Relaxed surfaces of PbPt4P6Ge6 (R-3)

Miller indices refer to the conventional cell with roughly a = 11.9 Å, c = 14.6 Å. A slab's termination, or an adsorbate's site, needn't be the most stable one. Unless it was free, the lattice is the bulk crystal's, which may come from another functional.

A (10-11) slab (24 Ge, 24 P, 4 Pb and 16 Pt atoms), relaxed in PBEsol with the first 34 atoms held:
68
Lattice="8.3843 0 0 0.0014 8.3843 0 0 0 30.0197" pbc="T T F"
Pb 0.001 0.001 11.416
P 2.943 1.205 11.405
Ge 5.376 1.217 11.424
Ge 3.012 7.17 11.407
P 5.445 7.182 11.426
P 8.376 2.943 12.619
Ge 2.979 4.18 12.6
Ge 0.011 5.376 12.632
P 5.399 4.185 12.664
Pt 2.032 2.031 13.445
Pt 6.309 2.157 13.539
Pt 6.232 6.263 13.493
Pt 2.126 6.309 13.571
Ge 4.181 1.187 14.392
P 4.204 7.138 14.404
P 1.207 8.376 14.357
Ge 7.172 8.378 14.425
Ge 1.187 2.979 15.594
P 7.139 2.99 15.617
Pb 4.195 4.194 15.608
P 1.251 5.398 15.599
Ge 7.203 5.41 15.621
Ge 1.218 0.011 16.79
P 4.186 1.251 16.812
Ge 4.209 7.202 16.823
P 7.183 0.013 16.858
Pt 6.264 2.08 17.645
Pt 2.158 2.125 17.723
Pt 2.081 6.232 17.677
Pt 6.358 6.357 17.77
Ge 8.379 3.012 18.584
P 2.991 4.204 18.551
Ge 5.411 4.208 18.615
P 0.014 5.445 18.596
Pb 3.866 3.081 6.745
Ge 1.077 2.948 7.14
P 7.033 2.853 7.077
P 1.317 5.393 7.101
Ge 7.471 5.068 7.571
P 4.23 1.121 8.461
Ge 1.16 0.01 8.642
P 7.301 0.008 8.66
Ge 4.22 7.171 8.663
Pt 2.182 2.134 9.312
Pt 6.282 2.067 9.268
Pt 2.077 6.207 9.257
Pt 6.381 6.319 9.384
P 2.987 4.191 10.145
Ge 0.006 3.008 10.179
Ge 5.384 4.181 10.202
P 0.049 5.421 10.213
Ge 3.079 7.15 19.744
P 2.965 1.185 19.76
Ge 5.374 1.18 19.751
P 5.462 7.155 19.779
Pb 0.119 0.069 19.922
Ge 2.977 4.184 21.023
P 5.376 4.181 21.048
P 8.369 2.982 21.084
Ge 8.378 5.374 21.07
Pt 2.021 1.981 21.721
Pt 6.292 2.137 21.803
Pt 6.173 6.29 21.78
Pt 2.129 6.378 21.84
Ge 4.177 1.129 22.485
P 4.169 7.161 22.602
P 1.12 8.371 22.592
Ge 7.184 8.373 22.596

A (10-11) slab (24 Ge, 24 P, 4 Pb and 16 Pt atoms), relaxed in PBEsol with the first 34 atoms held:
68
Lattice="8.3843 0 0 0.0014 8.3843 0 0 0 30.0142" pbc="T T F"
Ge 1.187 2.979 11.399
P 7.139 2.99 11.422
Pb 4.195 4.194 11.413
P 1.251 5.398 11.404
Ge 7.203 5.41 11.426
Ge 1.218 0.011 12.595
P 4.186 1.251 12.617
Ge 4.209 7.202 12.628
P 7.183 0.013 12.663
Pt 6.264 2.08 13.45
Pt 2.158 2.125 13.528
Pt 2.081 6.232 13.482
Pt 6.358 6.357 13.575
Ge 8.379 3.012 14.389
P 2.991 4.204 14.356
Ge 5.411 4.208 14.42
P 0.014 5.445 14.401
Pb 0.003 0.003 15.605
P 2.944 1.206 15.594
Ge 5.377 1.219 15.613
Ge 3.014 7.171 15.597
P 5.447 7.184 15.615
P 8.377 2.944 16.808
Ge 2.98 4.182 16.79
Ge 0.012 5.377 16.821
P 5.4 4.186 16.853
Pt 2.033 2.033 17.634
Pt 6.311 2.158 17.728
Pt 6.233 6.264 17.682
Pt 2.127 6.31 17.76
P 1.208 8.377 18.546
Ge 4.182 1.188 18.581
P 4.206 7.139 18.593
Ge 7.173 8.379 18.615
Pb 8.071 1.087 6.795
P 2.853 1.355 7.048
P 5.532 7.195 7.121
Ge 5.277 1.249 7.166
Ge 3.296 7.513 7.532
P 8.379 3.082 8.468
Ge 3.039 4.187 8.626
P 5.282 4.184 8.676
Ge 8.378 5.41 8.662
Pt 2.026 2.04 9.247
Pt 6.311 2.152 9.332
Pt 6.206 6.28 9.272
Pt 2.132 6.352 9.359
P 1.2 0.02 10.156
Ge 7.183 0.003 10.183
Ge 4.18 1.19 10.178
P 4.224 7.163 10.208
Ge 1.14 3.012 19.72
P 7.12 3.019 19.78
P 1.234 5.439 19.753
Ge 7.229 5.416 19.759
Pb 4.141 4.115 19.935
Ge 1.185 0.011 21.015
P 7.169 0.005 21.045
P 4.175 1.211 21.085
Ge 4.197 7.201 21.066
Pt 6.26 2.1 21.725
Pt 2.149 2.179 21.787
Pt 2.04 6.168 21.767
Pt 6.383 6.319 21.849
Ge 8.372 3.078 22.471
P 3.057 4.202 22.582
Ge 5.383 4.208 22.629
P 8.38 5.429 22.608

A (01-12) slab (24 Ge, 24 P, 4 Pb and 16 Pt atoms), relaxed in PBEsol with the first 28 atoms held:
68
Lattice="8.3843 0 0 0 11.8562 0 0 0 25.474" pbc="T T F"
Pt 6.231 2.958 11.034
Pt 6.263 8.921 11.011
Pb 4.194 0 11.066
Pt 2.124 2.936 11.122
Pb 0.001 5.928 11.066
Pt 2.157 8.898 11.099
Ge 7.201 0.85 11.935
P 1.25 0.858 11.911
P 2.943 6.786 11.91
Ge 5.376 6.782 11.932
P 4.203 2.933 12.297
Ge 8.378 8.916 12.335
P 1.205 3.841 13.139
Ge 7.17 3.794 13.189
Ge 5.41 9.739 13.203
P 2.99 9.781 13.154
Pt 2.032 5.928 13.937
Ge 4.181 4.661 14.009
P 8.376 7.157 13.998
Pt 2.079 11.833 13.97
Pt 6.357 0 14.125
Ge 4.208 1.267 14.053
Pt 6.309 5.951 14.092
P 0.013 10.627 14.064
Ge 1.218 2.134 14.873
P 7.183 2.087 14.923
Ge 2.979 8.045 14.859
P 5.399 8.003 14.907
P 1.352 9.753 7.117
P 2.923 3.869 7.191
Ge 7.448 9.901 7.532
Ge 5.199 3.992 7.6
P 0.001 1.22 8.046
Pt 1.942 11.817 8.107
Pt 2.121 5.887 8.164
Ge 4.213 7.114 8.234
Ge 4.177 10.817 8.213
Pt 6.365 0.07 8.304
P 0.045 4.894 8.357
Pt 6.381 5.997 8.353
Ge 2.935 2.122 8.855
Ge 1.264 8.101 8.872
P 5.376 2.077 8.951
P 7.227 8.059 8.976
Ge 0.011 2.923 9.714
P 4.191 8.952 9.775
Ge 1.166 10.987 10.239
P 7.168 10.973 10.248
Ge 3.032 5.042 10.261
P 5.416 5.054 10.262
P 4.147 3.034 15.739
Ge 0.005 8.915 15.699
P 7.148 5.189 16.17
Ge 1.232 5.261 16.231
Ge 2.932 11.033 16.212
P 5.393 10.982 16.167
Pt 6.237 3.091 16.864
Pt 6.215 8.855 16.931
Pt 2.166 3.012 16.984
Pt 2.141 8.765 17.019
P 4.199 7.694 17.395
Ge 5.047 1.041 17.493
Ge 8.372 3.143 17.876
P 2.8 0.891 17.955
Ge 7.08 6.705 18.009
P 1.261 6.768 18.136
Pb 4.284 4.921 18.228
Pb 8.368 9.521 18.606

A (11-20) slab (24 Ge, 24 P, 4 Pb and 16 Pt atoms), relaxed in PBEsol with the first 28 atoms held:
68
Lattice="8.3843 0 0 0.0028 11.8582 0 0 0 25.4682" pbc="T T F"
Pt 6.309 8.955 11.04
Pb 4.192 0 11.063
Pt 2.078 2.904 11.086
Pt 6.356 3.059 11.063
Pb 0.001 5.929 11.063
Pt 2.032 8.8 11.063
Ge 3.011 5.063 11.917
P 5.444 5.085 11.921
Ge 1.187 10.989 11.913
P 7.139 11.013 11.921
P 0.011 2.998 12.292
Ge 4.181 8.872 12.33
P 2.989 2.088 13.138
Ge 5.408 2.136 13.18
P 1.205 8.002 13.15
Ge 7.17 8.052 13.197
Pt 2.155 0.032 14.022
Ge 8.376 1.269 14.003
Pt 6.231 5.897 14.033
P 4.186 10.628 13.996
Pt 6.264 11.803 13.999
Ge 0.009 4.661 14.051
Pt 2.124 5.984 14.056
P 4.203 7.159 14.059
Ge 2.978 3.793 14.874
P 5.397 3.841 14.916
Ge 1.218 9.736 14.857
P 7.183 9.785 14.904
P 2.822 8.056 7.112
P 1.33 2.087 7.181
Ge 5.112 7.89 7.51
Ge 7.449 1.942 7.605
P 4.196 4.729 8.035
Pt 6.22 5.852 8.204
Pt 2.263 6.007 8.193
Ge 0.005 6.981 8.209
Ge 0.022 10.688 8.244
Pt 2.106 0.089 8.251
P 4.215 1.049 8.326
Pt 6.239 11.781 8.266
Ge 1.266 3.818 8.856
P 7.211 3.866 8.94
Ge 2.946 9.696 8.872
P 5.368 9.737 8.956
Ge 4.214 3.009 9.698
P 8.376 8.84 9.772
P 1.243 0.855 10.244
P 2.951 6.79 10.226
Ge 7.241 0.892 10.307
Ge 5.334 6.813 10.273
P 8.336 2.893 15.738
Ge 4.219 8.867 15.701
P 2.91 0.722 16.176
Ge 5.374 0.68 16.232
P 1.226 6.8 16.164
Ge 7.147 6.767 16.215
Pt 1.987 2.786 16.923
Pt 6.3 2.98 16.912
Pt 2.073 8.88 16.988
Pt 6.399 9.073 16.955
P 0.086 10.089 17.429
Ge 0.847 4.879 17.495
Ge 4.152 2.797 17.861
P 6.986 5.052 17.945
P 5.483 11.028 18.111
Ge 2.879 11.083 18.07
Pb 8.301 1.009 18.214
Pb 4.311 8.295 18.608

A (31-42) slab (48 Ge, 48 P, 8 Pb and 32 Pt atoms), relaxed in PBEsol:
136
Lattice="8.3843 0 0 0.0056 26.5149 0 0 0 25.0386" pbc="T T F"
Pt 2.144 10.491 7.49
Pt 6.373 10.805 7.573
Pb 0.045 14.121 7.88
P 1.441 1.102 8.02
P 2.892 14.429 7.995
P 4.251 5.582 8.13
Ge 5.323 14.413 8.132
P 0.039 10.154 8.186
Ge 0.061 18.9 8.206
Ge 3.573 23.229 8.331
Ge 3.043 17.667 8.386
P 5.38 17.737 8.438
Ge 1.21 4.476 8.475
P 7.292 4.463 8.485
Ge 7.606 0.95 8.579
Pt 6.287 6.572 8.609
Pt 2.248 6.673 8.631
Pb 4.513 26.008 8.616
P 3.071 8.862 8.718
P 0.013 16.602 8.735
Pt 6.302 19.911 8.663
Ge 5.458 8.892 8.77
Pt 2.176 19.929 8.778
P 1.407 22.183 8.827
Ge 7.305 22.226 8.779
P 7.173 25.109 8.846
Ge 0.041 7.837 8.911
Ge 1.258 25.348 8.919
Ge 4.228 3.424 8.995
Ge 2.97 12.238 8.956
P 5.345 12.199 8.997
P 4.263 20.99 8.999
Pt 2.084 2.586 9.83
Pt 2.048 15.82 9.805
Pt 6.335 15.992 9.836
Pt 6.395 2.7 9.866
Ge 0.019 10.868 10.519
P 4.093 24.023 10.654
P 2.932 6.455 10.838
Ge 5.303 6.46 10.85
Pb 4.268 18.492 10.925
P 1.267 19.665 10.904
Ge 7.271 19.704 10.924
P 0.052 2.117 10.986
Pb 8.289 5.388 11.013
Ge 3.001 9.69 10.999
P 5.412 9.699 11.03
Ge 4.199 15.258 10.951
Ge 1.199 22.934 11.092
P 7.19 22.93 11.088
Pt 6.233 25.14 11.098
Pt 6.228 11.93 11.171
Pt 2.115 12.005 11.248
P 2.986 0.952 11.331
P 0.011 8.521 11.27
Pt 2.132 25.251 11.256
Ge 5.388 0.972 11.386
P 1.217 14.204 11.357
Ge 7.209 14.209 11.355
Ge 4.215 21.694 11.359
P 5.438 4.147 11.536
Ge 2.97 4.159 11.582
Ge 1.201 17.359 11.594
P 7.17 17.382 11.597
Ge 8.348 26.318 11.717
P 4.201 13.013 11.818
Pt 2.034 7.896 12.441
Pt 6.318 8.031 12.466
Pt 2.076 21.14 12.572
Pt 6.36 21.275 12.598
P 4.193 16.158 13.22
Ge 0.046 2.853 13.321
P 1.224 11.789 13.442
Ge 7.193 11.812 13.444
P 2.956 25.024 13.502
Ge 5.424 25.012 13.457
Ge 3.001 1.684 13.652
P 5.403 1.704 13.708
Ge 4.179 7.477 13.68
Ge 1.185 14.962 13.684
P 7.177 14.967 13.682
Pt 6.262 3.92 13.783
Pt 6.28 17.166 13.791
P 8.383 20.65 13.768
Pt 2.161 4.031 13.94
Ge 7.195 6.237 13.947
Pt 2.166 17.241 13.868
P 1.204 6.241 13.95
P 2.982 19.472 14.009
Ge 5.393 19.481 14.04
Pb 0.105 23.783 14.025
P 8.337 0.539 14.053
Ge 1.123 9.467 14.114
P 7.127 9.506 14.135
Pb 4.126 10.679 14.113
Ge 4.195 13.913 14.087
Ge 3.091 22.711 14.189
P 5.462 22.716 14.2
P 4.301 5.148 14.385
Ge 8.376 18.303 14.52
Pt 6.305 0.07 15.208
Pt 2.06 13.179 15.203
Pt 6.346 13.351 15.233
Pt 1.999 26.471 15.173
P 4.131 8.181 16.039
P 3.049 16.972 16.042
Ge 4.166 25.747 16.044
Ge 7.136 3.823 16.119
Ge 5.424 16.933 16.082
Ge 8.353 21.334 16.128
P 1.221 4.062 16.192
P 6.987 6.988 16.212
Ge 1.09 6.945 16.26
Pt 6.218 9.242 16.261
P 8.381 12.569 16.304
Ge 2.936 20.279 16.269
P 5.323 20.309 16.32
Pb 3.881 3.163 16.422
Pt 2.092 9.26 16.376
Pt 6.146 22.498 16.407
Pt 2.108 22.599 16.43
Ge 0.783 1.706 16.46
P 3.014 11.434 16.6
P 1.102 24.708 16.553
Ge 7.184 24.695 16.564
Ge 4.821 5.942 16.707
Ge 5.351 11.504 16.653
Ge 8.333 10.271 16.833
Ge 3.071 14.758 16.907
P 8.355 19.017 16.853
P 4.144 23.589 16.909
P 6.948 1.554 17.019
P 5.503 14.742 17.044
Pb 8.349 15.05 17.159
Pt 2.021 18.366 17.466
Pt 6.25 18.68 17.549

A (10-11) slab (48 Ge, 48 P, 8 Pb and 32 Pt atoms), relaxed in PBEsol with the first 78 atoms held:
136
Lattice="8.3843 0 0 0.0028 16.7686 0 0 0 31.2154" pbc="T T F"
Pb 0.001 0.001 11.416
P 2.943 1.205 11.405
Ge 5.376 1.217 11.424
Ge 3.012 7.17 11.407
P 5.445 7.182 11.426
Pb 0.003 8.386 11.416
P 2.944 9.589 11.405
Ge 5.377 9.602 11.424
Ge 3.014 15.554 11.407
P 5.447 15.567 11.426
P 8.376 2.943 12.619
Ge 2.979 4.18 12.6
Ge 0.011 5.376 12.632
P 8.377 11.327 12.619
Ge 2.98 12.565 12.6
Ge 0.012 13.76 12.632
P 5.399 4.185 12.664
P 5.4 12.569 12.664
Pt 2.032 2.031 13.445
Pt 2.033 10.416 13.445
Pt 6.309 2.157 13.539
Pt 6.232 6.263 13.493
Pt 6.311 10.541 13.539
Pt 6.233 14.647 13.493
Pt 2.126 6.309 13.571
Pt 2.127 14.693 13.571
Ge 4.181 1.187 14.392
P 4.204 7.138 14.404
P 1.207 8.376 14.357
Ge 7.172 8.378 14.425
Ge 4.182 9.571 14.392
P 4.206 15.522 14.404
P 1.208 16.76 14.357
Ge 7.173 16.762 14.425
Ge 1.187 2.979 15.594
P 7.139 2.99 15.617
Pb 4.195 4.194 15.608
P 1.251 5.398 15.599
Ge 7.203 5.41 15.621
Ge 1.189 11.363 15.594
P 7.14 11.375 15.617
Pb 4.196 12.579 15.608
P 1.253 13.783 15.599
Ge 7.204 13.794 15.621
Ge 1.218 0.011 16.79
P 4.186 1.251 16.812
Ge 4.209 7.202 16.823
Ge 1.22 8.395 16.79
P 4.187 9.635 16.812
Ge 4.21 15.586 16.823
P 7.183 0.013 16.858
P 7.185 8.397 16.858
Pt 6.264 2.08 17.645
Pt 6.266 10.464 17.645
Pt 2.158 2.125 17.723
Pt 2.081 6.232 17.677
Pt 2.159 10.51 17.723
Pt 2.082 14.616 17.677
Pt 6.358 6.357 17.77
Pt 6.36 14.742 17.77
Ge 8.379 3.012 18.584
P 2.991 4.204 18.551
Ge 5.411 4.208 18.615
P 0.014 5.445 18.596
Ge 8.381 11.397 18.584
P 2.993 12.588 18.551
Ge 5.412 12.592 18.615
P 0.015 13.83 18.596
Pb 0.003 0.003 19.8
P 2.944 1.206 19.789
Ge 5.377 1.219 19.808
Ge 3.014 7.171 19.792
P 5.447 7.184 19.81
Pb 0.004 8.387 19.8
P 2.946 9.591 19.789
Ge 5.379 9.603 19.808
Ge 3.015 15.555 19.792
P 5.448 15.568 19.81
Pb 4.293 11.552 7.032
P 7.15 11.271 7.102
P 1.33 13.9 7.07
Ge 1.119 11.557 7.354
Ge 7.457 13.554 7.519
P 4.237 1.245 8.539
P 4.191 9.411 8.483
Ge 1.19 0.065 8.612
Ge 4.218 7.031 8.593
Ge 1.184 8.327 8.602
P 7.301 0.054 8.673
P 7.284 8.355 8.671
Ge 4.235 15.698 8.715
Pt 6.264 10.447 9.239
Pt 2.174 10.493 9.331
Pt 2.102 14.615 9.251
Pt 6.275 2.026 9.354
Pt 2.231 2.102 9.413
Pt 2.083 6.199 9.387
Pt 6.391 14.732 9.382
Pt 6.369 6.364 9.488
Ge 0.024 3.015 10.136
P 0.015 5.385 10.136
P 3.01 12.581 10.148
P 3.008 4.184 10.168
Ge 5.413 4.185 10.197
Ge 8.37 11.397 10.186
Ge 5.4 12.588 10.205
P 0.064 13.825 10.207
P 8.327 2.948 21.008
Ge 2.992 4.185 21.01
Ge 0.022 5.375 21.03
Ge 2.978 12.588 21.018
P 5.383 12.589 21.048
P 5.381 4.192 21.067
P 8.376 11.388 21.079
Ge 8.367 13.758 21.08
Pt 2.022 10.408 21.727
Pt 2 2.041 21.833
Pt 6.308 10.573 21.828
Pt 6.16 14.671 21.802
Pt 6.218 6.28 21.884
Pt 2.117 14.747 21.862
Pt 6.289 2.158 21.964
Pt 2.127 6.326 21.976
Ge 4.156 1.075 22.501
P 1.107 8.418 22.544
P 1.09 16.719 22.542
Ge 7.208 8.445 22.613
Ge 4.174 9.742 22.622
Ge 7.201 16.708 22.604
P 4.201 7.362 22.732
P 4.154 15.527 22.676
Ge 0.934 3.218 23.696
Ge 7.272 5.216 23.861
P 7.061 2.873 24.146
P 1.241 5.502 24.113
Pb 4.099 5.22 24.183
